Relaxed structures: F-43m AlAs(111)A on P63/mmc InSe(0001)

4 cells of AlAs(111)A on 4 of InSe(0001), with [10-1] along [11-20]; the film is strained by +0.5% and +0.5% in the plane and −0.1% along its normal. The learned potential PET-MAD placed the film on the substrate, for up to three pairs of terminations. DFT then relaxed up to 6 Å on each side of the interface, with the rest of the substrate held and the rest of the film rigid, and the same atoms of each slab alone.

The interface (28 Al, 28 As, 24 In and 24 Se atoms), relaxed in r2SCAN+rVV10:
104
Lattice="8.0513 0 0 -4.0256 6.9726 0 0 0 60.48" pbc="T T F"
Se 0.006 2.33 7.198
Se 4.032 2.33 7.198
Se -2.006 5.816 7.198
Se 2.019 5.816 7.198
In 2.019 1.17 8.467
In 6.044 1.17 8.467
In 0.006 4.656 8.467
In 4.032 4.656 8.467
In 2.013 1.162 11.265
In 6.038 1.162 11.265
In 0 4.648 11.265
In 4.026 4.648 11.265
Se 0 2.324 12.533
Se 4.026 2.324 12.533
Se -2.013 5.81 12.533
Se 2.013 5.81 12.533
Se 2.013 1.162 15.662
Se 6.038 1.162 15.662
Se 0 4.648 15.662
Se 4.026 4.648 15.662
In 0 2.324 16.93
In 4.026 2.324 16.93
In -2.013 5.81 16.93
In 2.013 5.81 16.93
In 0 2.324 19.721
In 4.026 2.324 19.721
In -2.013 5.81 19.721
In 2.013 5.81 19.721
Se 2.013 1.162 20.988
Se 6.038 1.162 20.988
Se 0 4.648 20.988
Se 4.026 4.648 20.988
Se 0 2.324 24.117
Se 4.026 2.324 24.117
Se -2.013 5.81 24.117
Se 2.013 5.81 24.117
In 2.011 1.163 25.375
In 6.037 1.162 25.383
In -0.001 4.65 25.383
In 4.023 4.65 25.383
In 6.037 1.077 28.169
In 2.014 1.155 28.166
In 0.069 4.684 28.169
In 3.954 4.684 28.17
Se -0.013 2.326 29.397
Se 4.04 2.327 29.401
Se -2.013 5.787 29.401
Se 2.012 5.806 29.547
Al -0.121 2.381 32.229
Al 4.165 2.393 32.228
Al -2.015 5.635 32.228
As 6.049 0.907 32.441
As 0.215 4.746 32.441
As 3.799 4.766 32.438
As 2.026 1.141 32.515
Al 6.05 1.139 34.905
Al 0.012 4.626 34.905
Al 4.031 4.63 34.902
Al 2.026 1.14 35.008
As 2.024 3.474 35.765
As 6.049 3.465 35.756
As 0.024 6.943 35.765
As 4.029 6.946 35.765
Al -1.989 3.457 38.218
Al 2.037 3.457 38.218
Al -4.002 6.944 38.218
Al 0.024 6.944 38.218
As 0.024 2.295 39.029
As 4.05 2.295 39.029
As -1.989 5.781 39.029
As 2.037 5.781 39.029
Al 0.024 2.295 41.485
Al 4.05 2.295 41.485
Al -1.989 5.781 41.485
Al 2.037 5.781 41.485
As 2.037 1.133 42.296
As 6.063 1.133 42.296
As 0.024 4.619 42.296
As 4.05 4.619 42.296
Al 2.037 1.133 44.752
Al 6.062 1.133 44.752
Al 0.024 4.619 44.752
Al 4.05 4.619 44.752
As -1.989 3.457 45.563
As 2.037 3.457 45.563
As -4.001 6.944 45.563
As 0.024 6.944 45.563
Al -1.989 3.457 48.019
Al 2.037 3.457 48.019
Al -4.002 6.944 48.019
Al 0.024 6.944 48.019
As -1.988 5.783 48.501
As 0.03 2.298 48.915
As 4.043 2.299 48.914
As 2.038 5.773 48.913
Al -1.997 5.779 50.803
Al -0.127 2.212 51.447
Al 4.177 2.21 51.448
Al 2.032 5.938 51.446
As 2.024 1.006 52.094
As -0.089 4.679 52.093
As 4.15 4.674 52.095
As 6.053 1.128 52.514
Al -1.995 5.778 53.273

The strained slab of F-43m AlAs(111)A alone (28 Al and 28 As atoms), relaxed in r2SCAN+rVV10:
56
Lattice="8.0513 0 0 -4.0256 6.9726 0 0 0 34.56" pbc="T T F"
Al -0.15 2.386 6.846
Al 4.176 2.397 6.844
Al -2.021 5.609 6.844
As 6.041 0.887 6.864
As 2.016 1.137 6.926
As 0.219 4.746 6.864
As 3.783 4.766 6.859
Al 6.039 1.132 9.339
Al 0.006 4.627 9.339
Al 4.019 4.629 9.335
Al 2.015 1.138 9.441
As 2.015 3.473 10.209
As 6.039 3.462 10.204
As 0.013 6.941 10.209
As 4.018 6.943 10.209
Al 2.018 3.458 12.661
Al 6.043 3.458 12.661
Al 0.005 6.945 12.661
Al 4.03 6.945 12.661
As 0.005 2.296 13.473
As 4.031 2.296 13.473
As -2.008 5.783 13.473
As 2.018 5.783 13.473
Al 0.005 2.296 15.928
Al 4.03 2.296 15.928
Al -2.008 5.783 15.928
Al 2.018 5.783 15.928
As 2.018 1.134 16.74
As 6.043 1.134 16.74
As 0.005 4.62 16.74
As 4.031 4.62 16.74
Al 2.018 1.134 19.195
Al 6.043 1.134 19.195
Al 0.005 4.62 19.195
Al 4.031 4.62 19.195
As 2.018 3.458 20.007
As 6.043 3.458 20.007
As 0.005 6.945 20.007
As 4.031 6.945 20.007
Al 2.018 3.458 22.462
Al 6.043 3.458 22.462
Al 0.005 6.945 22.462
Al 4.03 6.945 22.462
As -2.007 5.784 22.944
As 0.011 2.299 23.358
As 4.024 2.3 23.357
As 2.019 5.774 23.357
Al -2.016 5.78 25.247
Al -0.146 2.213 25.89
Al 4.158 2.211 25.891
Al 2.013 5.939 25.889
As 2.005 1.007 26.537
As -0.109 4.68 26.537
As 4.131 4.675 26.538
As 6.033 1.129 26.958
Al -2.014 5.779 27.716

The interface (28 Al, 28 As, 24 In and 24 Se atoms), relaxed in r2SCAN+rVV10:
104
Lattice="8.0513 0 0 -4.0256 6.9726 0 0 0 60.48" pbc="T T F"
Se 0.006 2.33 7.275
Se 4.032 2.33 7.275
Se -2.006 5.816 7.275
Se 2.019 5.816 7.275
In 2.019 1.17 8.544
In 6.044 1.17 8.544
In 0.006 4.656 8.544
In 4.032 4.656 8.544
In 2.013 1.162 11.342
In 6.038 1.162 11.342
In 0 4.648 11.342
In 4.026 4.648 11.342
Se 0 2.324 12.61
Se 4.026 2.324 12.61
Se -2.013 5.81 12.61
Se 2.013 5.81 12.61
Se 2.013 1.162 15.739
Se 6.038 1.162 15.739
Se 0 4.648 15.739
Se 4.026 4.648 15.739
In 0 2.324 17.006
In 4.026 2.324 17.006
In -2.013 5.81 17.006
In 2.013 5.81 17.006
In 0 2.324 19.798
In 4.026 2.324 19.798
In -2.013 5.81 19.798
In 2.013 5.81 19.798
Se 2.013 1.162 21.065
Se 6.038 1.162 21.065
Se 0 4.648 21.065
Se 4.026 4.648 21.065
Se 0 2.324 24.194
Se 4.026 2.324 24.194
Se -2.013 5.81 24.194
Se 2.013 5.81 24.194
In -0.001 4.647 25.419
In 6.051 1.137 25.468
In 2.038 1.177 25.492
In 4.008 4.678 25.464
In 5.986 1.778 28.186
In 4.567 4.281 28.164
In 0.155 4.7 28.241
In 2.086 1.186 28.44
Se 2.413 6.003 28.832
Se 0.073 2.457 29.68
Se -1.818 5.779 29.661
Se 3.846 2.196 30.196
As 3.021 6.349 31.199
Al -0.715 1.689 32.577
Al 3.356 1.892 32.563
Al -2.894 5.446 32.587
Al 1.451 5.443 32.862
As 5.382 3.066 33.347
As 1.305 3.016 33.361
As -0.73 6.529 33.365
As 3.409 6.582 33.927
Al 1.332 3.065 35.889
Al 5.395 3.083 35.884
Al -0.678 6.546 35.89
Al 3.369 6.562 36.26
As 1.349 0.749 36.779
As 5.374 0.749 36.779
As -0.664 4.235 36.779
As 3.362 4.235 36.779
Al 1.349 0.749 39.235
Al 5.374 0.749 39.235
Al -0.664 4.236 39.235
Al 3.362 4.236 39.235
As -0.664 1.911 40.047
As 3.362 1.911 40.047
As -2.677 5.397 40.047
As 1.349 5.397 40.047
Al -0.664 1.911 42.502
Al 3.362 1.911 42.502
Al -2.677 5.398 42.502
Al 1.349 5.398 42.502
As 1.349 3.073 43.314
As 5.374 3.073 43.314
As -0.664 6.56 43.314
As 3.362 6.56 43.314
Al 1.349 3.073 45.769
Al 5.374 3.073 45.769
Al -0.664 6.56 45.769
Al 3.362 6.56 45.769
As 1.349 0.749 46.581
As 5.374 0.749 46.581
As -0.664 4.235 46.581
As 3.362 4.235 46.581
Al 1.322 0.766 49.045
Al 5.382 0.767 49.045
Al -0.672 4.226 49.046
Al 3.354 4.244 49.039
As -0.673 1.921 49.825
As 3.352 1.897 49.855
As -2.665 5.418 49.858
As 1.322 5.417 49.854
Al -0.679 1.929 52.286
Al 3.347 2.433 52.256
Al 1.779 5.156 52.26
Al 4.917 5.159 52.262
As 1.29 3.06 53.327
As 5.405 3.06 53.328
As 3.346 6.629 53.327

The strained slab of F-43m AlAs(111)A alone (28 Al and 28 As atoms), relaxed in r2SCAN+rVV10:
56
Lattice="8.0513 0 0 -4.0256 6.9726 0 0 0 35.84" pbc="T T F"
As 5.736 0.933 6.705
Al -0.553 1.96 8.275
Al 3.973 1.953 8.272
Al 1.703 5.867 8.276
As 1.709 3.258 8.776
Al -2.329 5.592 9.215
As 5.732 3.251 9.397
As -0.297 6.754 9.398
As 3.695 6.761 9.41
Al 1.703 3.264 11.499
Al 5.729 3.277 11.821
Al -0.321 6.744 11.822
Al 3.727 6.743 11.828
As 1.702 0.94 12.557
As 5.727 0.94 12.557
As -0.311 4.427 12.557
As 3.714 4.427 12.557
Al 1.702 0.94 15.012
Al 5.727 0.94 15.012
Al -0.311 4.427 15.012
Al 3.714 4.427 15.012
As -0.311 2.102 15.824
As 3.714 2.102 15.824
As -2.324 5.589 15.824
As 1.702 5.589 15.824
Al -0.311 2.103 18.279
Al 3.714 2.103 18.279
Al -2.324 5.589 18.279
Al 1.702 5.589 18.279
As 1.702 3.264 19.091
As 5.727 3.264 19.091
As -0.311 6.751 19.091
As 3.714 6.751 19.091
Al 1.702 3.265 21.547
Al 5.727 3.265 21.547
Al -0.311 6.751 21.547
Al 3.714 6.751 21.547
As 1.702 0.94 22.358
As 5.727 0.94 22.358
As -0.311 4.427 22.358
As 3.714 4.427 22.358
Al 1.675 0.958 24.823
Al 5.735 0.958 24.822
Al -0.319 4.417 24.823
Al 3.707 4.435 24.817
As -0.321 2.112 25.602
As 3.705 2.088 25.632
As -2.312 5.609 25.636
As 1.675 5.608 25.631
Al 3.7 2.624 28.034
Al -2.782 5.35 28.039
Al 2.132 5.347 28.037
Al -0.326 2.12 28.064
As 1.643 3.251 29.104
As 5.758 3.251 29.106
As 3.699 6.821 29.104
